Relaxed structures from a DFT study of one Ar atom in amorphous Al2SiO5

They can include metastable forms, forms that only their symmetry keeps from distorting, and reference structures, such as a clean host or a free molecule. Many lattices were held, and may come from another functional. Learned potentials proposed many of the starting structures, and made any amorphous part.

A cell of the film with one added Ar (28 Al, 1 Ar, 70 O and 14 Si atoms), relaxed in r2SCAN+rVV10:
113
Lattice="11.0109 -0.311 -0.2286 -0.3067 11.0118 0.2055 -0.2306 0.2105 10.8225" pbc="T T T"
Si 9.362 2.593 0.048
O 7.937 6.228 0.072
O 7.801 2.216 0.346
O 1.296 3.604 0.297
O 9.74 4.26 0.315
Al 2.627 6.535 0.528
O 1.605 0.826 0.6
Al 0.031 7.884 0.748
O 0.923 9.386 0.714
O 10.347 1.811 0.984
O 5.492 1 1.112
Al 4.098 9.523 1.119
O 3.611 7.843 1.165
Al 0.368 4.774 1.312
O 0.993 6.412 1.272
O 3.433 5.211 1.408
Si 7.128 1.345 1.539
Al 1.091 2.244 1.632
O 6.112 6.596 1.628
O 9.753 7.504 1.702
O 7.385 10.819 1.653
Al 8.009 6.772 1.854
Si 1.287 10.493 1.907
O 3.013 2.544 2.079
O 3.018 10.59 2.073
O 5.414 9.096 2.248
Al 4.106 1.171 2.254
Si 3.697 4.029 2.479
Al 4.769 7.36 2.453
O 5.246 3.707 2.664
O 0.734 3.835 2.718
Si 6.886 9.699 2.704
O 7.866 8.413 2.759
O 1.06 0.782 2.855
O 7.26 2.022 2.953
O 8.234 5.606 3.139
Al 9.698 8.617 3.128
O 0.891 9.335 3.13
O 9.572 10.276 3.607
Si 10.859 0.447 3.823
O 4.904 1.13 3.783
O 10.255 1.908 3.928
O 3.899 7.113 3.886
Al 6.092 2.87 3.958
O 3.09 4.377 3.979
O 6.607 10.353 4.124
Al 0.213 3.621 4.393
Si 8.509 4.928 4.538
O 10.33 7.77 4.54
O 10.164 4.66 4.647
Al 1.085 8.381 4.552
Si 5.637 -0.038 4.701
Al 2.942 5.98 4.715
O 1.337 6.651 4.809
O 7.399 3.84 4.983
Ar 6.4 7.706 5.08
O 4.273 9.829 5.253
O 5.068 3.246 5.399
O 0.598 0.555 5.522
Al 10.653 6.281 5.505
O 1.431 3.364 5.673
Al 3.33 3.527 5.802
O 8.678 6 5.836
O 6.284 0.801 5.875
O 1.693 9.172 6.039
O 3.464 5.375 6.295
Al 3.42 9.066 6.522
Al 6.247 3.706 6.636
O 3.065 1.967 6.782
O 10.185 2.176 6.798
Al 0.948 2.06 6.877
O 6.336 5.558 6.878
Al 0.484 10.236 6.891
Si 7.828 6.167 7.252
O 0.148 7.128 7.262
O 7.411 2.583 7.432
Al 6.666 0.662 7.534
Al 4.643 6.016 7.499
O 4.224 7.812 7.549
O 10.009 9.63 7.478
O 7.676 7.66 7.69
O 1.593 0.371 7.809
Si 8.968 2.139 7.811
O 4.843 3.953 7.821
Si 3.438 0.827 7.901
O 3.453 10.205 7.882
O 8.484 0.52 7.975
O 6.116 9.956 8.182
O 5.141 1.198 8.349
O 8.435 5.241 8.403
O 1.113 2.613 8.724
Si 9.331 10.363 8.746
Al 0.553 6.841 8.881
Al 7.151 8.732 8.894
Al 4.643 9.258 8.934
O 0.265 5.125 9.067
O 9.302 2.718 9.276
O 2.824 4.477 9.311
O 10.622 0.237 9.373
Si 4.402 4.136 9.362
O 3.064 1.142 9.502
Si 1.29 4.008 9.503
O 5.027 5.678 9.524
Al 1.258 1.002 9.622
O 2.022 7.234 9.736
O 8.48 9.406 9.707
O 10.249 7.039 9.828
O 5.769 8.139 9.847
Al 9.032 5.759 9.933
Al 4.744 1.255 10.127
O 4.852 3.024 10.363
O 4.375 10.325 10.411
Al 5.956 6.629 10.688

A cell of the film with one added Ar (28 Al, 1 Ar, 70 O and 14 Si atoms), relaxed in r2SCAN+rVV10:
113
Lattice="11.0109 -0.311 -0.2286 -0.3067 11.0118 0.2055 -0.2306 0.2105 10.8225" pbc="T T T"
Si 9.367 2.592 0.003
O 8.013 6.431 0.047
O 7.897 1.915 0.265
O 1.298 3.685 0.322
O 9.684 4.295 0.276
O 1.542 0.871 0.622
Al 2.631 6.571 0.652
Al 0.061 7.962 0.793
O 0.998 9.433 0.767
O 10.356 1.898 0.993
Ar 6.783 4.183 1.002
O 5.566 0.988 1.118
Al 0.303 4.81 1.325
O 0.963 6.446 1.34
O 3.584 7.888 1.345
Al 4.088 9.586 1.252
O 3.479 5.229 1.514
Si 7.201 1.218 1.561
O 6.162 6.758 1.619
Al 1.071 2.284 1.657
O 9.751 7.669 1.726
O 7.424 10.694 1.842
Al 8.05 6.86 1.859
Si 1.337 10.572 1.953
O 2.868 2.55 2.119
O 3.056 10.765 2.101
Al 4.231 1.389 2.302
O 5.389 9.149 2.415
Al 4.829 7.4 2.545
Si 3.582 3.993 2.551
O 5.021 3.274 2.739
O 0.702 3.906 2.749
O 1.015 0.83 2.878
O 7.294 2.002 2.933
Si 6.884 9.627 2.921
O 7.84 8.324 3.001
O 8.322 5.606 3.071
Al 9.658 8.641 3.23
O 1.024 9.414 3.184
O 9.577 10.293 3.696
O 4.992 1.013 3.825
Si 10.852 0.492 3.856
O 10.23 1.949 3.949
Al 6.1 2.689 4.064
O 3.088 4.41 4.052
O 4.219 7.012 4.069
Al 0.201 3.655 4.424
O 6.668 10.204 4.381
Si 8.513 4.976 4.512
O 10.393 7.79 4.567
Al 1.128 8.453 4.586
O 10.176 4.708 4.705
Al 3.04 6.022 4.791
O 1.452 6.737 4.828
O 7.391 3.881 4.948
Si 5.348 10.892 5.022
O 5.061 3.25 5.442
O 4.27 9.779 5.362
O 0.609 0.619 5.545
O 1.421 3.387 5.7
O 8.625 6.103 5.756
Al -0.299 6.622 5.755
O 6.268 0.861 5.911
Al 3.315 3.548 5.852
O 1.67 9.223 6.103
O 3.441 5.362 6.38
Al 6.248 3.806 6.634
Al 3.374 9.071 6.621
O 10.174 2.21 6.79
O 6.277 5.676 6.791
O 3.052 2.013 6.85
Al 0.935 2.096 6.91
Al 0.464 10.298 6.907
Si 7.755 6.338 7.14
O 0.199 7.136 7.293
O 7.401 2.662 7.421
O 7.55 7.86 7.444
Al 4.622 6.053 7.549
O 9.977 9.691 7.459
Al 6.622 0.739 7.583
O 4.164 7.822 7.624
O 1.555 0.422 7.838
Si 8.948 2.187 7.787
O 4.919 4.017 7.888
O 8.448 0.58 7.982
Si 3.397 0.854 7.959
O 3.407 10.231 7.957
O 6.044 10.044 8.216
O 5.099 1.243 8.409
O 8.362 5.487 8.36
Si 9.293 10.405 8.733
O 1.078 2.649 8.769
Al 7.107 8.788 8.801
Al 0.604 6.882 8.929
Al 4.608 9.298 9.005
O 0.229 5.177 9.098
O 9.293 2.81 9.232
O 2.792 4.528 9.251
O 10.571 0.267 9.39
Si 4.364 4.172 9.395
Si 1.267 4.059 9.522
O 3.018 1.112 9.559
O 5.004 5.71 9.597
O 8.44 9.413 9.645
Al 1.212 1.027 9.663
O 2.058 7.236 9.839
O 5.774 8.16 9.795
Al 9.052 5.863 9.898
O 10.304 7.118 9.856
Al 4.698 1.242 10.185
O 4.668 3.015 10.406
O 4.351 10.312 10.5
Al 6.008 6.698 10.686

A cell of the film (28 Al, 70 O and 14 Si atoms), relaxed in r2SCAN+rVV10:
112
Lattice="11.0109 -0.311 -0.2286 -0.3067 11.0118 0.2055 -0.2306 0.2105 10.8225" pbc="T T T"
Si 9.355 2.617 0.052
O 7.959 6.247 0.062
O 1.318 3.65 0.324
O 9.726 4.288 0.299
O 7.817 2.166 0.377
O 1.595 0.857 0.622
Al 2.612 6.565 0.596
O 0.923 9.419 0.737
Al 0.015 7.928 0.764
O 10.362 1.855 0.978
O 5.518 1.007 1.135
Al 4.1 9.535 1.178
Al 0.344 4.798 1.326
O 0.959 6.444 1.309
O 3.59 7.859 1.277
O 3.431 5.24 1.464
Si 7.152 1.312 1.589
O 6.134 6.62 1.611
Al 1.098 2.276 1.652
O 9.715 7.597 1.703
O 7.393 10.777 1.777
Al 8.015 6.775 1.851
Si 1.3 10.526 1.93
O 3.004 2.561 2.114
O 3.03 10.642 2.084
Al 4.131 1.209 2.277
O 5.413 9.101 2.307
Si 3.697 4.041 2.515
Al 4.817 7.355 2.498
O 5.239 3.668 2.682
O 0.723 3.866 2.737
Si 6.876 9.657 2.826
O 1.046 0.814 2.87
O 7.819 8.339 2.922
O 7.276 2.006 2.997
O 8.296 5.556 3.071
Al 9.642 8.615 3.189
O 0.975 9.377 3.155
O 9.58 10.279 3.641
Si 10.855 0.469 3.84
O 4.93 1.109 3.801
O 10.24 1.927 3.939
Al 6.101 2.86 3.989
O 3.098 4.4 4.013
O 4.171 7.041 4.027
O 6.603 10.255 4.269
Al 0.209 3.635 4.41
Si 8.522 4.961 4.518
O 10.372 7.777 4.543
Al 1.111 8.439 4.574
O 10.181 4.69 4.685
Si 5.622 -0.055 4.758
Al 3.026 6.012 4.754
O 1.429 6.719 4.803
O 7.409 3.88 4.982
O 4.233 9.832 5.288
O 5.07 3.269 5.417
O 0.601 0.592 5.536
Al 10.704 6.298 5.503
O 1.427 3.377 5.686
O 8.642 6.102 5.747
Al 3.325 3.548 5.816
O 6.247 0.833 5.908
O 1.676 9.206 6.088
O 3.442 5.371 6.349
Al 6.262 3.783 6.624
Al 3.398 9.091 6.574
O 3.067 2.015 6.828
O 10.184 2.209 6.812
O 6.294 5.668 6.778
Al 0.946 2.095 6.907
Al 0.483 10.286 6.911
Si 7.776 6.31 7.142
O 0.179 7.115 7.273
O 7.409 2.63 7.42
Al 4.636 6.054 7.509
O 7.585 7.824 7.492
O 10.007 9.669 7.481
Al 6.645 0.723 7.562
O 4.197 7.839 7.588
O 1.581 0.418 7.833
Si 8.957 2.174 7.811
Si 3.433 0.866 7.941
O 4.919 4.012 7.856
O 3.437 10.243 7.923
O 8.472 0.559 7.988
O 6.079 10.028 8.216
O 8.387 5.421 8.332
O 5.128 1.245 8.394
Si 9.32 10.393 8.748
O 1.09 2.642 8.759
Al 7.133 8.778 8.826
Al 0.574 6.866 8.906
Al 4.632 9.294 8.972
O 0.253 5.154 9.105
O 9.261 2.78 9.273
O 2.829 4.487 9.284
O 10.602 0.261 9.394
Si 4.413 4.167 9.38
O 3.052 1.164 9.541
Si 1.295 4.04 9.526
O 5.015 5.715 9.554
Al 1.241 1.029 9.651
O 8.468 9.402 9.671
O 10.259 7.078 9.833
O 2.032 7.246 9.792
O 5.791 8.16 9.822
Al 9.041 5.791 9.889
Al 4.734 1.281 10.169
O 4.829 3.054 10.399
O 4.358 10.329 10.457
Al 5.984 6.662 10.675

A cell of the film (28 Al, 70 O and 14 Si atoms), relaxed in r2SCAN+rVV10:
112
Lattice="11.0109 -0.311 -0.2286 -0.3067 11.0118 0.2055 -0.2306 0.2105 10.8225" pbc="T T T"
Si 9.349 2.638 0.053
O 7.977 6.284 0.119
O 1.326 3.64 0.288
O 9.739 4.305 0.278
O 7.809 2.206 0.395
O 1.581 0.849 0.608
Al 2.684 6.539 0.571
Al 0.052 7.912 0.747
O 0.954 9.41 0.719
O 10.359 1.862 0.965
O 5.513 0.996 1.135
Al 4.117 9.524 1.195
Al 0.375 4.806 1.291
O 1.001 6.444 1.273
O 3.642 7.836 1.298
O 3.364 5.215 1.535
Si 7.143 1.331 1.592
Al 1.097 2.276 1.628
O 6.202 6.697 1.737
O 9.767 7.597 1.708
O 7.402 10.802 1.769
Al 8.069 6.805 1.903
Si 1.293 10.527 1.911
O 3.012 2.53 2.096
O 3.022 10.623 2.091
Al 4.137 1.187 2.284
O 5.426 9.138 2.354
Si 3.692 4.003 2.52
Al 4.844 7.391 2.572
O 5.235 3.665 2.734
O 0.731 3.865 2.707
Si 6.918 9.683 2.835
O 1.05 0.821 2.86
O 7.881 8.382 2.926
O 7.256 2.006 3.011
O 8.333 5.552 3.09
O 0.906 9.381 3.138
Al 9.716 8.653 3.167
O 9.567 10.31 3.619
Si 10.85 0.486 3.821
O 4.919 1.116 3.823
O 10.23 1.941 3.918
Al 6.101 2.852 4.041
O 3.076 4.328 4.019
O 4.143 7.031 4.071
O 6.64 10.282 4.278
Al 0.217 3.632 4.38
Si 8.554 4.94 4.526
O 10.376 7.805 4.558
Al 1.11 8.429 4.552
O 10.21 4.679 4.687
Al 2.973 5.963 4.702
Si 5.645 -0.05 4.758
O 1.402 6.704 4.762
O 7.436 3.869 5.003
O 4.265 9.826 5.279
O 0.583 0.59 5.52
O 5.082 3.285 5.507
Al 10.696 6.31 5.506
O 1.407 3.331 5.67
Al 3.288 3.498 5.771
O 8.71 6.088 5.756
O 6.263 0.845 5.905
O 1.689 9.212 6.044
O 3.387 5.307 6.291
Al 3.404 9.079 6.542
O 6.32 5.75 6.582
Al 6.297 3.843 6.667
O 3.078 2.004 6.83
O 10.15 2.192 6.807
Al 0.905 2.069 6.895
Al 0.467 10.264 6.876
Si 7.772 6.368 7.086
Al 4.64 6.061 7.259
O 0.215 7.139 7.262
O 7.388 2.643 7.45
O 7.59 7.891 7.388
O 9.986 9.672 7.448
O 4.199 7.792 7.511
Al 6.623 0.712 7.565
O 1.569 0.396 7.798
Si 8.935 2.167 7.82
Si 3.41 0.831 7.927
O 3.424 10.198 7.919
O 8.445 0.554 7.998
O 5.082 4.378 8.023
O 6.054 10.015 8.212
O 8.282 5.499 8.346
O 5.101 1.229 8.374
O 1.071 2.608 8.743
Si 9.3 10.374 8.727
Al 7.118 8.754 8.781
Al 0.595 6.854 8.897
Al 4.622 9.262 8.976
O 0.257 5.141 9.056
O 2.818 4.453 9.198
O 9.252 2.783 9.273
O 10.587 0.226 9.384
O 3.028 1.081 9.532
Si 1.293 4.021 9.484
Si 4.398 4.266 9.518
Al 1.224 0.999 9.636
O 8.449 9.371 9.637
O 10.27 7.069 9.817
O 2.053 7.249 9.782
O 5.789 8.083 9.758
Al 9.009 5.825 9.894
Al 4.707 1.245 10.155
O 4.831 5.66 10.181
O 4.766 2.99 10.349
O 4.377 10.294 10.464
Al 5.998 6.701 10.812
